Relaxed structures from a DFT study of MoO2Cl2 adsorbed on Mo(110) precovered with 10.7 H per nm²

They can include metastable forms and reference structures, such as a clean host or a free molecule. Learned potentials proposed many of the starting structures, and made any amorphous part.

A slab (Cl2H12Mo65O2), relaxed in rev-vdW-DF2 with the first 32 atoms held:
81
Lattice="10.9074 0 0 -3.6358 10.2836 0 0 0 22.5" pbc="T T F"
Mo 0 0 6
Mo 2.727 0 6
Mo 5.454 0 6
Mo 8.181 0 6
Mo -0.909 2.571 6
Mo 1.818 2.571 6
Mo 4.545 2.571 6
Mo 7.272 2.571 6
Mo -1.818 5.142 6
Mo 0.909 5.142 6
Mo 3.636 5.142 6
Mo 6.363 5.142 6
Mo -2.727 7.713 6
Mo 0 7.713 6
Mo 2.727 7.713 6
Mo 5.454 7.713 6
Mo 0.909 1.285 8.226
Mo 3.636 1.285 8.226
Mo 6.363 1.285 8.226
Mo 9.089 1.285 8.226
Mo 0 3.856 8.226
Mo 2.727 3.856 8.226
Mo 5.454 3.856 8.226
Mo 8.181 3.856 8.226
Mo -0.909 6.427 8.226
Mo 1.818 6.427 8.226
Mo 4.545 6.427 8.226
Mo 7.272 6.427 8.226
Mo -1.818 8.998 8.226
Mo 0.909 8.998 8.226
Mo 3.636 8.998 8.226
Mo 6.363 8.998 8.226
Mo 5.46 0.002 10.443
Mo 9.947 2.51 10.398
Mo 1.844 2.57 10.446
Mo 0.942 5.193 10.435
Mo 0.024 7.719 10.448
Mo -0.906 10.276 10.438
Mo 4.537 2.586 10.469
Mo 7.267 2.557 10.46
Mo -1.806 5.125 10.479
Mo 3.637 5.144 10.49
Mo 6.4 5.117 10.5
Mo -2.704 7.686 10.482
Mo 2.757 7.727 10.468
Mo 5.468 7.701 10.466
Mo -3.634 10.278 10.461
Mo 4.541 10.258 10.472
Mo 0.05 3.745 12.436
Mo 0.94 1.23 12.605
Mo 3.64 1.285 12.634
Mo 6.395 1.257 12.617
Mo -1.759 9.005 12.647
Mo 0.958 9.016 12.611
Mo 9.149 1.277 12.668
Mo 5.47 3.801 12.662
Mo 1.813 6.383 12.714
Mo 4.607 6.401 12.669
Mo 7.328 6.397 12.697
Mo 6.4 8.916 12.671
Mo 3.669 8.951 12.671
Mo 2.709 3.781 12.798
Mo 8.233 3.818 12.787
Mo -0.834 6.489 12.755
H 7.689 0.328 13.683
H 10.419 0.297 13.699
H 2.213 0.389 13.745
H 4.955 0.37 13.686
H 3.208 5.512 13.717
H 2.235 8.122 13.715
H 4.073 2.884 13.776
H 6.628 2.854 13.775
H 5.843 5.462 13.765
H 4.932 8.083 13.799
H 7.691 8.088 13.776
H -0.479 8.349 13.81
O 8.67 5.496 14.065
O 0.498 6.288 14.354
Mo -0.368 4.532 14.54
Cl 8.982 2.627 15.051
Cl 1.745 3.657 15.338

A slab (Cl2H12Mo65O2), relaxed in rev-vdW-DF2 with the first 32 atoms held:
81
Lattice="10.9074 0 0 -3.6358 10.2836 0 0 0 22.5" pbc="T T F"
Mo 0 0 6
Mo 2.727 0 6
Mo 5.454 0 6
Mo 8.181 0 6
Mo -0.909 2.571 6
Mo 1.818 2.571 6
Mo 4.545 2.571 6
Mo 7.272 2.571 6
Mo -1.818 5.142 6
Mo 0.909 5.142 6
Mo 3.636 5.142 6
Mo 6.363 5.142 6
Mo -2.727 7.713 6
Mo 0 7.713 6
Mo 2.727 7.713 6
Mo 5.454 7.713 6
Mo 0.909 1.285 8.226
Mo 3.636 1.285 8.226
Mo 6.363 1.285 8.226
Mo 9.089 1.285 8.226
Mo 0 3.856 8.226
Mo 2.727 3.856 8.226
Mo 5.454 3.856 8.226
Mo 8.181 3.856 8.226
Mo -0.909 6.427 8.226
Mo 1.818 6.427 8.226
Mo 4.545 6.427 8.226
Mo 7.272 6.427 8.226
Mo -1.818 8.998 8.226
Mo 0.909 8.998 8.226
Mo 3.636 8.998 8.226
Mo 6.363 8.998 8.226
Mo 5.502 0.018 10.441
Mo -0.899 2.564 10.446
Mo 6.37 5.14 10.445
Mo -0.01 7.668 10.429
Mo 8.189 0.002 10.461
Mo 1.838 2.549 10.463
Mo 4.561 2.556 10.465
Mo 7.286 2.572 10.468
Mo 0.914 5.136 10.486
Mo 3.63 5.144 10.473
Mo 9.085 5.114 10.454
Mo -2.72 7.702 10.463
Mo 2.722 7.7 10.48
Mo 5.451 7.726 10.471
Mo -0.899 10.273 10.456
Mo 7.269 10.275 10.463
Mo 0.886 8.913 12.507
Mo 9.167 1.276 12.63
Mo 5.53 3.847 12.621
Mo 4.595 6.408 12.613
Mo 7.306 6.423 12.648
Mo 6.411 8.979 12.631
Mo 6.38 1.23 12.681
Mo 0.976 1.263 12.662
Mo 3.699 1.262 12.718
Mo 0.046 3.819 12.65
Mo 2.777 3.81 12.652
Mo 8.245 3.874 12.661
Mo -0.852 6.44 12.669
Mo -1.8 9.009 12.668
Mo 3.622 8.954 12.753
Mo 1.935 6.341 12.858
H 10.42 0.383 13.736
H 7.762 0.453 13.688
H 6.81 2.942 13.699
H 4.073 2.987 13.73
H 0.32 5.363 13.699
H 3.317 5.355 13.731
H 5.87 5.516 13.714
H 2.222 0.398 13.792
H 1.315 2.922 13.757
H 9.492 2.943 13.754
H 8.579 5.548 13.76
H 7.618 8.042 13.773
O -0.425 8.162 13.942
Mo 1.82 8.552 14.726
O 1.667 6.764 14.854
Cl 4.962 0.767 15.005
Cl 4.158 8.592 15.225

A slab (H12Mo64), relaxed in rev-vdW-DF2 with the first 32 atoms held:
76
Lattice="10.9074 0 0 -3.6358 10.2836 0 0 0 22.5" pbc="T T F"
Mo 0 0 6
Mo 2.727 0 6
Mo 5.454 0 6
Mo 8.181 0 6
Mo -0.909 2.571 6
Mo 1.818 2.571 6
Mo 4.545 2.571 6
Mo 7.272 2.571 6
Mo -1.818 5.142 6
Mo 0.909 5.142 6
Mo 3.636 5.142 6
Mo 6.363 5.142 6
Mo -2.727 7.713 6
Mo 0 7.713 6
Mo 2.727 7.713 6
Mo 5.454 7.713 6
Mo 0.909 1.285 8.226
Mo 3.636 1.285 8.226
Mo 6.363 1.285 8.226
Mo 9.089 1.285 8.226
Mo 0 3.856 8.226
Mo 2.727 3.856 8.226
Mo 5.454 3.856 8.226
Mo 8.181 3.856 8.226
Mo -0.909 6.427 8.226
Mo 1.818 6.427 8.226
Mo 4.545 6.427 8.226
Mo 7.272 6.427 8.226
Mo -1.818 8.998 8.226
Mo 0.909 8.998 8.226
Mo 3.636 8.998 8.226
Mo 6.363 8.998 8.226
Mo -0.903 2.569 10.456
Mo 1.823 2.567 10.456
Mo 4.548 2.564 10.463
Mo 7.275 2.569 10.462
Mo -1.801 5.13 10.454
Mo 0.913 5.136 10.456
Mo 3.641 5.133 10.468
Mo 6.375 5.131 10.46
Mo -2.713 7.705 10.46
Mo 0.003 7.711 10.462
Mo 2.731 7.711 10.459
Mo 5.462 7.707 10.456
Mo -3.627 10.281 10.468
Mo -0.902 10.282 10.463
Mo 1.821 10.281 10.457
Mo 4.548 10.28 10.458
Mo 0.902 1.298 12.625
Mo 9.107 1.26 12.626
Mo 0.021 3.842 12.614
Mo 8.245 3.822 12.625
Mo 2.711 3.859 12.626
Mo -0.855 6.379 12.626
Mo 1.848 6.419 12.626
Mo 7.334 6.383 12.635
Mo 6.396 1.244 12.659
Mo 3.639 1.283 12.655
Mo 5.51 3.824 12.661
Mo 4.604 6.408 12.66
Mo 6.401 8.95 12.661
Mo -1.769 8.956 12.662
Mo 0.959 8.981 12.66
Mo 3.681 8.966 12.661
H 7.674 0.348 13.748
H 10.396 0.347 13.712
H 2.187 0.374 13.718
H 6.81 2.91 13.729
H 4.012 2.956 13.718
H 3.138 5.507 13.711
H 5.889 5.488 13.745
H -0.474 8.035 13.729
H 7.695 8.043 13.747
H 2.229 8.074 13.749
H 4.92 0.377 13.75
H 4.943 8.073 13.772
